Relaxed structures from a DFT study of Sb on Ga's site at the intrinsic stacking fault on (111) in GaP (F-43m)

They can include metastable forms, forms that only their symmetry keeps from distorting, and reference structures, such as a clean host or a free molecule. Many lattices were held, and may come from another functional. Learned potentials proposed many of the starting structures, and made any amorphous part.

A periodic cell with the fault and a point defect at one site (95 Ga, 96 P and 1 Sb atoms), relaxed in r2SCAN:
192
Lattice="11.5961 -6.695 0 0 13.3901 0 0 0 25.2799" pbc="T T T"
Ga 3.919 -0.018 0.06
Ga 1.941 3.417 0.066
Ga 11.577 6.688 0.05
P 5.806 -3.343 2.356
P 9.669 -3.343 2.351
P 3.899 -0.014 2.408
P 7.738 0.001 2.357
P 1.936 3.391 2.413
P 5.802 3.352 2.352
P 9.666 3.354 2.354
P 0.006 6.704 2.358
P 3.868 6.704 2.358
P 7.736 6.697 2.354
P 11.578 6.687 2.401
P 1.937 10.048 2.35
Ga 7.737 -4.462 3.14
Ga 1.938 -1.114 3.149
Ga 9.671 -1.111 3.142
Ga 0.003 2.239 3.149
Ga 3.871 2.237 3.148
Ga 7.735 2.234 3.139
Ga 5.801 5.585 3.14
Ga 0.003 8.935 3.141
Ga 3.871 8.935 3.142
Ga 5.825 -1.124 3.18
Ga 1.937 5.612 3.183
Ga 9.651 5.574 3.173
P 7.736 -4.461 5.507
P 1.935 -1.115 5.514
P 5.813 -1.12 5.536
P 9.669 -1.114 5.508
P 0.001 2.235 5.514
P 3.87 2.236 5.513
P 7.733 2.234 5.506
P 1.936 5.598 5.538
P 5.8 5.582 5.506
P 9.657 5.577 5.531
P 0.003 8.932 5.507
P 3.868 8.933 5.508
Ga 9.665 -5.576 6.3
Ga 3.869 -2.229 6.301
Ga 7.744 -2.234 6.308
Ga 1.936 1.119 6.296
Ga 5.803 1.119 6.299
Ga 9.666 1.119 6.291
Ga 0.003 4.467 6.301
Ga 3.869 4.468 6.299
Ga 7.726 4.462 6.305
Ga 1.936 7.827 6.309
Ga 5.801 7.814 6.291
Ga 0.002 11.16 6.3
P 9.664 -5.578 8.663
P 3.865 -2.23 8.663
P 7.737 -2.233 8.668
P 1.934 1.117 8.66
P 5.8 1.118 8.662
P 9.665 1.118 8.654
P 0.001 4.463 8.663
P 3.868 4.464 8.662
P 7.728 4.463 8.666
P 1.934 7.818 8.669
P 5.8 7.812 8.654
P 0.001 11.159 8.663
Ga 5.799 -3.348 9.448
Ga 7.733 0.002 9.449
Ga -0.001 6.696 9.448
Ga 3.869 6.697 9.448
Ga 9.667 -3.348 9.459
Ga 0.001 0.001 9.451
Ga 3.867 0.002 9.452
Ga 1.935 3.348 9.451
Ga 5.798 3.348 9.458
Ga 9.664 3.347 9.45
Ga 7.73 6.696 9.451
Ga 1.933 10.047 9.46
P 9.661 -3.349 11.832
P 0 -0.001 11.827
P 3.864 -0.001 11.827
P 7.731 0.002 11.823
P 11.591 -0.003 11.821
P 1.932 3.346 11.827
P 5.798 3.347 11.831
P 9.663 3.344 11.825
P 3.869 6.693 11.822
P 7.729 6.695 11.825
P 1.931 10.04 11.832
P 5.795 10.039 11.822
Ga 7.723 -2.229 12.61
Ga 1.932 1.115 12.622
Ga 5.798 1.113 12.619
Ga 9.663 1.114 12.622
Ga -0.001 4.462 12.619
Ga 3.864 4.463 12.619
Ga 7.733 4.464 12.617
Ga 11.592 4.462 12.619
Ga 1.932 7.8 12.607
Ga 5.797 7.81 12.622
Ga 9.661 7.807 12.62
Ga 3.865 11.157 12.619
P 7.712 -2.226 14.981
P 11.59 -2.237 14.992
P 1.93 1.112 14.998
P 5.797 1.114 14.993
P 9.661 1.112 14.999
P 3.866 4.46 14.993
P 7.736 4.464 14.99
P 11.592 4.457 14.993
P 1.93 7.785 14.976
P 5.796 7.808 14.999
P 9.658 7.808 14.993
P 3.86 11.152 14.992
Ga 1.928 10.011 15.75
Ga 9.64 -3.342 15.756
Ga 3.866 -0.005 15.779
Ga 7.726 -0.001 15.785
Ga 11.592 -0.009 15.785
Ga 1.931 3.347 15.778
Ga 5.805 3.349 15.77
Ga 9.662 3.344 15.788
Ga 3.864 6.688 15.785
Ga 7.729 6.692 15.788
Ga 11.59 6.69 15.781
Ga 5.791 10.04 15.786
P 9.631 -3.337 18.111
P 3.866 -0.008 18.144
P 1.929 3.35 18.144
P 5.808 3.35 18.131
P 11.593 6.69 18.146
P 1.928 9.998 18.101
P 7.727 -0.001 18.152
P 11.591 -0.008 18.152
P 9.662 3.345 18.155
P 3.866 6.688 18.152
P 7.729 6.692 18.155
P 5.791 10.039 18.153
Ga 11.563 -4.444 18.869
Ga 5.799 -1.12 18.942
Ga 9.658 -1.12 18.941
Ga 3.875 2.236 18.895
Ga 7.729 2.229 18.943
Ga 11.592 2.224 18.94
Ga 1.931 5.58 18.942
Ga 5.797 5.574 18.943
Ga 9.661 5.576 18.944
Ga 3.861 8.919 18.94
Ga 7.724 8.924 18.941
Ga 1.933 12.222 18.857
P 11.388 -4.315 21.198
P 3.997 2.312 21.249
P 1.952 11.976 21.175
P 5.8 -1.118 21.312
P 9.635 -1.093 21.311
P 7.74 2.241 21.312
P 11.58 2.195 21.31
P 1.933 5.583 21.312
P 5.815 5.579 21.313
P 9.672 5.583 21.313
P 3.878 8.883 21.31
P 7.7 8.929 21.311
Ga 7.73 -2.235 22.107
Ga 11.57 -2.165 22.108
Ga 5.834 1.108 22.113
Ga 9.648 1.115 22.108
Ga 11.576 4.409 22.096
Ga 3.877 4.503 22.115
Ga 7.738 4.465 22.107
Ga 1.931 7.812 22.107
Ga 5.798 7.793 22.108
Ga 9.616 7.818 22.1
Ga 3.908 11.095 22.102
Sb 1.879 1.062 22.158
P 9.677 -5.572 24.471
P 3.872 -2.225 24.473
P 7.736 -2.225 24.474
P 5.806 1.121 24.48
P 9.669 1.126 24.478
P 0.006 4.474 24.477
P 3.872 4.475 24.482
P 7.739 4.471 24.474
P 1.939 7.816 24.475
P 5.807 7.817 24.478
P 0.011 11.172 24.468
P 1.96 1.144 24.838
Ga 5.805 -3.342 25.268
Ga 9.669 -3.34 25.265
Ga 7.742 0.006 25.27
Ga 5.807 3.356 25.267
Ga 9.674 3.359 25.266
Ga 0.004 6.706 25.27
Ga 3.875 6.708 25.271
Ga 7.741 6.702 25.267
Ga 1.939 10.049 25.264

A periodic cell with the fault and a point defect at one site (95 Ga, 96 P and 1 Sb atoms), relaxed in r2SCAN:
192
Lattice="11.5961 -6.695 0 0 13.3901 0 0 0 25.2799" pbc="T T T"
Ga 3.906 -0.023 0.059
Ga 1.933 3.398 0.06
Ga 11.555 6.671 0.06
P 5.804 -3.347 2.356
P 9.667 -3.349 2.351
P 3.896 -0.016 2.408
P 7.734 -0.004 2.356
P 5.799 3.347 2.351
P 9.661 3.347 2.356
P 1.935 3.382 2.409
P 0.004 6.699 2.357
P 3.865 6.699 2.356
P 7.731 6.691 2.356
P 11.569 6.678 2.408
P 1.934 10.044 2.351
Ga 7.734 -4.467 3.14
Ga 1.935 -1.118 3.149
Ga 9.669 -1.116 3.14
Ga 0 2.233 3.149
Ga 3.869 2.233 3.149
Ga 7.731 2.228 3.14
Ga 5.796 5.58 3.14
Ga 0 8.93 3.141
Ga 3.869 8.93 3.14
Ga 5.821 -1.128 3.178
Ga 1.935 5.605 3.18
Ga 9.644 5.566 3.179
P 7.736 -4.465 5.506
P 1.935 -1.118 5.514
P 5.813 -1.123 5.535
P 9.668 -1.118 5.507
P 0.001 2.232 5.514
P 3.87 2.233 5.514
P 7.731 2.23 5.507
P 1.936 5.593 5.536
P 5.799 5.578 5.507
P 9.654 5.572 5.535
P 0.003 8.928 5.507
P 3.868 8.929 5.507
Ga 9.665 -5.58 6.3
Ga 3.869 -2.233 6.3
Ga 7.744 -2.238 6.307
Ga 1.936 1.116 6.296
Ga 5.802 1.115 6.3
Ga 9.666 1.115 6.29
Ga 0.003 4.464 6.3
Ga 3.869 4.465 6.3
Ga 7.723 4.457 6.308
Ga 1.936 7.823 6.308
Ga 5.801 7.811 6.29
Ga 0.001 11.157 6.3
P 9.667 -5.579 8.662
P 3.867 -2.233 8.662
P 7.739 -2.236 8.667
P 1.936 1.115 8.66
P 5.801 1.115 8.663
P 9.667 1.115 8.654
P 0.003 4.461 8.663
P 3.87 4.462 8.663
P 7.73 4.46 8.668
P 1.936 7.815 8.668
P 5.801 7.81 8.654
P 0.004 11.157 8.663
Ga 5.801 -3.35 9.448
Ga 7.736 0 9.449
Ga 9.667 3.344 9.449
Ga 0.002 6.694 9.448
Ga 3.87 6.695 9.449
Ga 7.733 6.695 9.449
Ga 9.669 -3.35 9.459
Ga 0.004 -0.001 9.451
Ga 3.869 -0.001 9.451
Ga 1.936 3.346 9.452
Ga 5.8 3.345 9.459
Ga 1.936 10.044 9.459
P 9.666 -3.349 11.831
P 0.003 -0.002 11.827
P 3.868 -0.001 11.827
P 7.735 0.001 11.823
P 1.936 3.345 11.827
P 5.802 3.347 11.832
P 9.668 3.343 11.823
P -0.001 6.692 11.822
P 3.872 6.693 11.822
P 7.733 6.697 11.823
P 1.935 10.04 11.832
P 5.799 10.039 11.822
Ga 3.869 -2.234 12.619
Ga 7.728 -2.23 12.611
Ga 1.935 1.114 12.622
Ga 5.802 1.113 12.618
Ga 9.666 1.114 12.622
Ga 0.003 4.462 12.619
Ga 3.868 4.463 12.619
Ga 7.74 4.466 12.611
Ga 1.935 7.802 12.61
Ga 5.801 7.809 12.622
Ga 9.665 7.808 12.619
Ga 0.001 11.156 12.619
P 9.665 -5.579 14.993
P 7.719 -2.225 14.982
P 1.936 1.114 14.998
P 5.803 1.116 14.992
P 9.667 1.114 14.998
P 0 4.462 14.993
P 3.871 4.462 14.992
P 7.749 4.47 14.982
P 1.936 7.791 14.981
P 5.801 7.809 14.998
P 0.004 11.153 14.992
P 3.867 11.154 14.992
Ga 5.798 -3.349 15.786
Ga 9.649 -3.339 15.76
Ga 3.872 -0.004 15.779
Ga 7.732 0.001 15.786
Ga 1.936 3.349 15.779
Ga 9.67 3.346 15.786
Ga 5.819 3.356 15.758
Ga 0.002 6.69 15.786
Ga 3.87 6.69 15.786
Ga 7.736 6.695 15.786
Ga 1.936 10.019 15.757
Ga 0 13.386 15.779
P 9.641 -3.335 18.116
P 3.871 -0.003 18.144
P 1.935 3.35 18.144
P 5.827 3.361 18.113
P 11.595 6.691 18.145
P 1.935 10.009 18.112
P 7.731 0.001 18.153
P 9.669 3.345 18.153
P 0 6.69 18.153
P 3.869 6.69 18.153
P 7.735 6.696 18.153
P 5.797 10.041 18.153
Ga 7.731 -4.463 18.942
Ga 11.57 -4.449 18.875
Ga 5.802 -1.118 18.942
Ga 9.662 -1.117 18.941
Ga 3.898 2.248 18.872
Ga 7.736 2.232 18.941
Ga 1.935 5.58 18.942
Ga 5.803 5.579 18.941
Ga 9.663 5.576 18.942
Ga 0.003 8.922 18.942
Ga 3.867 8.922 18.941
Ga 1.935 12.236 18.871
P 11.401 -4.35 21.211
P 4.073 2.353 21.205
P 1.933 12.029 21.203
P 5.798 -1.116 21.312
P 9.644 -1.099 21.311
P 7.76 2.239 21.311
P 11.591 2.2 21.311
P 1.935 5.578 21.312
P 5.822 5.598 21.311
P 9.666 5.578 21.312
P 3.874 8.896 21.31
P 7.706 8.935 21.311
Ga 7.731 -2.231 22.107
Ga 11.574 -2.184 22.107
Ga 5.854 1.113 22.105
Ga 9.664 1.113 22.108
Ga 11.567 4.414 22.106
Ga 3.892 4.513 22.106
Ga 7.735 4.463 22.107
Ga 1.935 7.808 22.107
Ga 5.801 7.809 22.108
Ga 9.612 7.807 22.106
Ga 3.897 11.11 22.105
Sb 1.94 1.108 22.156
P 9.665 -5.581 24.476
P 3.867 -2.23 24.475
P 7.731 -2.231 24.474
P 5.798 1.114 24.475
P 9.664 1.115 24.478
P 0.002 4.464 24.476
P 3.865 4.464 24.476
P 7.733 4.463 24.474
P 1.935 7.809 24.475
P 5.8 7.811 24.478
P 0.001 11.159 24.475
P 1.932 1.118 24.845
Ga 5.8 -3.348 25.268
Ga 9.664 -3.347 25.265
Ga 7.733 0 25.268
Ga 5.8 3.348 25.265
Ga 9.664 3.346 25.268
Ga 0.001 6.697 25.269
Ga 3.868 6.697 25.268
Ga 7.731 6.694 25.268
Ga 1.934 10.041 25.265

A periodic cell with the fault and a point defect at one site (95 Ga, 96 P and 1 Sb atoms), relaxed in r2SCAN:
192
Lattice="11.5961 -6.695 0 0 13.3901 0 0 0 25.2799" pbc="T T T"
Sb 11.52 6.642 0.042
P 9.675 3.361 2.346
P 7.746 6.701 2.347
P 5.803 -3.343 2.353
P 9.669 -3.339 2.354
P 3.875 0.003 2.36
P 7.737 0.009 2.356
P 1.939 3.358 2.36
P 5.806 3.354 2.352
P 0.005 6.7 2.353
P 3.874 6.699 2.356
P 1.94 10.048 2.352
P 0.033 0.026 2.725
Ga 7.736 -4.458 3.143
Ga 5.81 -1.111 3.148
Ga 9.668 -1.107 3.148
Ga 3.874 2.238 3.145
Ga 7.741 2.242 3.143
Ga 1.941 5.591 3.149
Ga 5.81 5.586 3.143
Ga 0.006 8.932 3.142
Ga 3.872 8.93 3.147
Ga 1.99 -1.136 3.223
Ga 0.008 2.299 3.224
Ga 9.647 5.572 3.209
P 7.737 -4.459 5.51
P 5.807 -1.116 5.516
P 9.671 -1.106 5.515
P 3.87 2.236 5.51
P 7.734 2.238 5.511
P 1.937 5.589 5.516
P 5.804 5.581 5.511
P 0.006 8.932 5.509
P 3.876 8.93 5.515
P 1.97 -1.131 5.57
P 0.005 2.275 5.572
P 9.647 5.571 5.559
Ga 9.668 -5.572 6.308
Ga 3.895 -2.241 6.34
Ga 7.741 -2.227 6.3
Ga 1.939 1.121 6.306
Ga 5.804 1.118 6.297
Ga 9.667 1.124 6.299
Ga 0.005 4.497 6.341
Ga 3.869 4.469 6.297
Ga 7.72 4.458 6.33
Ga 1.941 7.819 6.299
Ga 5.806 7.811 6.299
Ga 0.007 11.16 6.307
P 9.666 -5.575 8.671
P 3.884 -2.236 8.694
P 7.737 -2.229 8.665
P 1.94 1.12 8.67
P 5.803 1.118 8.663
P 9.667 1.121 8.665
P 0.005 4.483 8.695
P 3.869 4.466 8.663
P 7.725 4.461 8.686
P 1.938 7.816 8.665
P 5.804 7.812 8.665
P 0.005 11.159 8.671
Ga 5.814 -3.352 9.472
Ga 9.668 -3.342 9.462
Ga 0.005 0.003 9.458
Ga 3.872 0.003 9.46
Ga 7.735 0.003 9.456
Ga 5.794 3.345 9.467
Ga 9.666 3.35 9.462
Ga 1.939 3.353 9.461
Ga 0.004 6.712 9.472
Ga 3.87 6.698 9.456
Ga 7.734 6.697 9.462
Ga 1.939 10.045 9.462
P 5.804 -3.35 11.843
P 9.663 -3.347 11.836
P 0.001 0.001 11.834
P 3.868 0.003 11.834
P 7.732 0.001 11.832
P 1.936 3.348 11.834
P 5.795 3.346 11.839
P 9.665 3.348 11.836
P 0.001 6.702 11.843
P 3.867 6.696 11.832
P 7.731 6.696 11.836
P 1.933 10.043 11.835
Ga 9.664 -5.579 12.629
Ga 3.866 -2.23 12.621
Ga 7.734 -2.229 12.631
Ga 1.934 1.116 12.628
Ga 5.8 1.115 12.63
Ga 9.661 1.118 12.631
Ga 0.001 4.463 12.62
Ga 3.865 4.465 12.63
Ga 7.73 4.463 12.624
Ga 1.937 7.813 12.631
Ga 5.798 7.808 12.631
Ga 0 11.159 12.629
P 7.727 -2.231 15.005
P 11.593 -2.24 14.992
P 1.929 1.115 15.002
P 5.796 1.115 15.004
P 9.659 1.113 15.004
P 3.863 4.464 15.005
P 7.728 4.462 14.997
P 11.591 4.462 15.003
P 1.931 7.808 15.004
P 5.793 7.81 15.005
P 9.659 7.808 15.003
P 3.857 11.161 14.993
Ga 9.66 -3.349 15.788
Ga 3.862 -0.001 15.787
Ga 7.727 -0.001 15.796
Ga 11.593 -0.012 15.777
Ga 1.929 3.346 15.787
Ga 5.798 3.348 15.788
Ga 9.657 3.346 15.788
Ga 3.862 6.694 15.796
Ga 7.726 6.692 15.789
Ga 11.593 6.694 15.792
Ga 1.929 10.041 15.787
Ga 5.786 10.046 15.779
P 11.59 -0.025 18.135
P 1.924 10.037 18.15
P 5.775 10.051 18.137
P 9.653 -3.352 18.15
P 3.861 0 18.151
P 7.725 -0.002 18.16
P 1.929 3.345 18.151
P 5.799 3.349 18.151
P 9.657 3.343 18.151
P 3.86 6.693 18.161
P 7.722 6.693 18.151
P 11.591 6.693 18.156
Ga 11.591 -4.462 18.934
Ga 5.79 -1.115 18.943
Ga 9.657 -1.123 18.942
Ga 3.867 2.233 18.929
Ga 7.727 2.23 18.945
Ga 11.588 2.202 18.906
Ga 1.929 5.573 18.942
Ga 5.794 5.578 18.946
Ga 9.655 5.575 18.936
Ga 3.855 8.926 18.942
Ga 7.702 8.935 18.91
Ga 1.93 12.27 18.934
P 11.587 -4.46 21.301
P 5.79 -1.115 21.311
P 9.655 -1.124 21.31
P 3.868 2.234 21.292
P 7.724 2.23 21.314
P 11.586 2.189 21.259
P 1.929 5.573 21.31
P 5.792 5.576 21.314
P 9.656 5.576 21.303
P 3.853 8.925 21.31
P 7.69 8.94 21.264
P 1.93 12.266 21.301
Ga 11.593 4.414 22.015
Ga 9.621 7.833 22.02
Ga 7.72 -2.234 22.099
Ga 11.59 -2.23 22.101
Ga 1.933 1.118 22.056
Ga 5.791 1.115 22.102
Ga 9.655 1.108 22.098
Ga 3.86 4.458 22.102
Ga 7.726 4.462 22.102
Ga 1.924 7.804 22.099
Ga 5.786 7.809 22.099
Ga 3.862 11.155 22.101
P 9.439 -5.423 24.345
P 0.021 10.869 24.334
P 2.046 1.184 24.413
P 7.696 -2.206 24.469
P 11.592 -2.229 24.471
P 5.801 1.127 24.471
P 9.643 1.08 24.468
P 3.876 4.46 24.471
P 7.737 4.468 24.471
P 1.94 7.768 24.469
P 5.759 7.812 24.468
P 3.864 11.156 24.47
Ga 9.631 -3.28 25.264
Ga 3.895 -0.008 25.272
Ga 7.709 0.002 25.266
Ga 11.59 0.001 25.265
Ga 9.643 3.296 25.253
Ga 1.938 3.381 25.273
Ga 5.803 3.351 25.265
Ga 3.859 6.675 25.266
Ga 7.678 6.704 25.255
Ga 1.973 9.98 25.262
Ga 5.793 10.038 25.266

A periodic cell with the fault and a point defect at one site (95 Ga, 96 P and 1 Sb atoms), relaxed in r2SCAN:
192
Lattice="11.5961 -6.695 0 0 13.3901 0 0 0 25.2799" pbc="T T T"
Sb 0.001 13.375 0.038
P 9.665 3.351 2.35
P 1.933 10.046 2.35
P 5.798 -3.346 2.351
P 9.665 -3.345 2.353
P 3.865 0 2.351
P 7.731 0.002 2.354
P 1.933 3.35 2.352
P 5.8 3.349 2.351
P 0.001 6.695 2.351
P 3.867 6.696 2.354
P 7.733 6.695 2.352
P 0.001 0.008 2.731
Ga 7.731 -4.462 3.142
Ga 5.801 -1.114 3.144
Ga 9.663 -1.112 3.145
Ga 3.867 2.233 3.142
Ga 7.732 2.233 3.144
Ga 1.935 5.583 3.145
Ga 5.798 5.581 3.145
Ga 0.001 8.927 3.141
Ga 3.866 8.927 3.144
Ga 1.975 -1.138 3.216
Ga 0.001 2.287 3.219
Ga 9.624 5.558 3.216
P 7.734 -4.463 5.508
P 5.802 -1.118 5.512
P 9.668 -1.11 5.512
P 3.867 2.232 5.508
P 7.729 2.233 5.512
P 1.933 5.585 5.513
P 5.798 5.577 5.512
P 0.002 8.929 5.508
P 3.871 8.928 5.511
P 1.964 -1.132 5.564
P 0.002 2.269 5.566
P 9.636 5.563 5.565
Ga 9.664 -5.577 6.305
Ga 3.889 -2.243 6.335
Ga 7.737 -2.23 6.296
Ga 1.937 1.118 6.304
Ga 5.799 1.114 6.296
Ga 9.663 1.121 6.297
Ga 0.002 4.491 6.337
Ga 3.864 4.465 6.296
Ga 7.711 4.452 6.335
Ga 1.937 7.816 6.297
Ga 5.801 7.809 6.296
Ga 0.002 11.157 6.305
P 9.664 -5.577 8.669
P 3.882 -2.238 8.689
P 7.736 -2.231 8.662
P 1.938 1.118 8.668
P 5.8 1.116 8.662
P 9.666 1.119 8.662
P 0.003 4.48 8.691
P 3.867 4.464 8.662
P 7.721 4.457 8.689
P 1.936 7.814 8.662
P 5.802 7.81 8.662
P 0.003 11.157 8.668
Ga 5.812 -3.353 9.468
Ga 9.666 -3.344 9.459
Ga 0.003 0.001 9.455
Ga 3.871 0 9.459
Ga 7.734 0.001 9.454
Ga 5.79 3.342 9.468
Ga 9.665 3.347 9.459
Ga 1.936 3.35 9.459
Ga 0.003 6.709 9.469
Ga 3.868 6.696 9.454
Ga 7.732 6.695 9.459
Ga 1.938 10.042 9.459
P 5.806 -3.35 11.84
P 9.665 -3.348 11.833
P 0.003 0 11.831
P 3.869 0.001 11.833
P 7.734 0 11.83
P 1.937 3.347 11.833
P 5.796 3.345 11.84
P 9.667 3.347 11.833
P 0.003 6.701 11.84
P 3.868 6.695 11.83
P 7.733 6.696 11.833
P 1.935 10.042 11.833
Ga 9.666 -5.58 12.626
Ga 3.868 -2.232 12.62
Ga 7.736 -2.23 12.629
Ga 1.935 1.115 12.626
Ga 5.801 1.113 12.629
Ga 9.663 1.117 12.629
Ga 0.003 4.463 12.619
Ga 3.866 4.465 12.629
Ga 7.733 4.463 12.62
Ga 1.938 7.812 12.629
Ga 5.8 7.808 12.629
Ga 0.003 11.159 12.626
P 9.666 -5.581 15.001
P 3.865 -2.231 14.992
P 7.733 -2.231 15.003
P 1.936 1.114 15.001
P 5.803 1.114 15.002
P 9.665 1.113 15.002
P 0.003 4.457 14.991
P 3.869 4.464 15.003
P 7.738 4.464 14.992
P 1.937 7.808 15.002
P 5.799 7.81 15.002
P 0.003 11.157 15.001
Ga 5.795 -3.345 15.78
Ga 9.667 -3.348 15.785
Ga 0.003 -0.001 15.789
Ga 3.87 -0.002 15.785
Ga 7.734 -0.001 15.794
Ga 1.936 3.347 15.785
Ga 9.666 3.346 15.785
Ga 5.808 3.35 15.779
Ga 0.003 6.685 15.778
Ga 3.869 6.694 15.794
Ga 7.733 6.693 15.785
Ga 1.937 10.041 15.786
P 5.786 -3.341 18.14
P 9.662 -3.349 18.148
P 3.868 0 18.148
P 1.937 3.345 18.148
P 9.666 3.343 18.148
P 5.813 3.354 18.14
P 0.001 6.675 18.137
P 7.731 6.695 18.148
P 1.933 10.038 18.148
P 0.001 -0.002 18.154
P 7.732 -0.002 18.158
P 3.867 6.693 18.158
Ga 7.716 -4.456 18.914
Ga 1.937 -1.119 18.933
Ga 5.797 -1.115 18.941
Ga 9.664 -1.121 18.941
Ga 0.001 2.234 18.933
Ga 3.884 2.24 18.913
Ga 7.736 2.231 18.941
Ga 1.935 5.574 18.94
Ga 5.802 5.58 18.941
Ga 9.662 5.576 18.933
Ga 0.002 8.902 18.91
Ga 3.864 8.926 18.941
P 5.797 -1.115 21.309
P 9.663 -1.121 21.309
P 0.001 2.235 21.3
P 3.891 2.244 21.271
P 7.735 2.231 21.309
P 1.935 5.574 21.309
P 5.8 5.58 21.309
P 9.66 5.575 21.3
P 0.001 8.892 21.265
P 3.863 8.926 21.309
P 7.707 8.939 21.272
P 1.937 12.27 21.299
Ga 9.637 -5.565 22.031
Ga 1.961 1.131 22.029
Ga 0.001 11.119 22.022
Ga 3.868 -2.234 22.099
Ga 7.729 -2.233 22.097
Ga 5.801 1.116 22.097
Ga 9.665 1.111 22.097
Ga 0.001 4.464 22.099
Ga 3.869 4.462 22.097
Ga 7.73 4.461 22.099
Ga 1.933 7.806 22.097
Ga 5.797 7.811 22.098
P 9.471 -5.465 24.367
P 2.128 1.232 24.364
P 0.001 10.908 24.352
P 3.864 -2.232 24.469
P 7.709 -2.215 24.467
P 5.825 1.123 24.467
P 9.656 1.084 24.467
P 0.001 4.463 24.469
P 3.888 4.48 24.467
P 7.733 4.463 24.469
P 1.942 7.778 24.466
P 5.773 7.819 24.467
Ga 5.796 -3.347 25.264
Ga 9.64 -3.299 25.263
Ga 3.917 -0.002 25.261
Ga 7.73 -0.003 25.264
Ga 5.801 3.347 25.263
Ga 9.635 3.298 25.259
Ga 1.957 3.396 25.263
Ga 0.001 6.693 25.264
Ga 3.868 6.692 25.264
Ga 7.68 6.692 25.262
Ga 1.963 9.993 25.259
